Relaxed surfaces of Pt2Ga3 (P63/mmc)

Miller indices refer to the conventional cell with roughly a = 4.0 Å, c = 12.4 Å. A slab's termination, or an adsorbate's site, needn't be the most stable one. Unless it was free, the lattice is the bulk crystal's, which may come from another functional.

A (0001) slab (6 Ga and 4 Pt atoms), relaxed in PBEsol:
10
Lattice="3.8615 0 0 -1.9308 3.3442 0 0 0 25.8474" pbc="T T F"
Ga 0 2.229 7.254
Pt 1.931 1.115 8.267
Ga 0 0 9.655
Pt 1.931 1.115 11.036
Ga 0 2.229 12.172
Ga 1.931 1.115 13.675
Pt 0 2.229 14.812
Ga 0 0 16.192
Pt 0 2.229 17.581
Ga 1.931 1.115 18.593
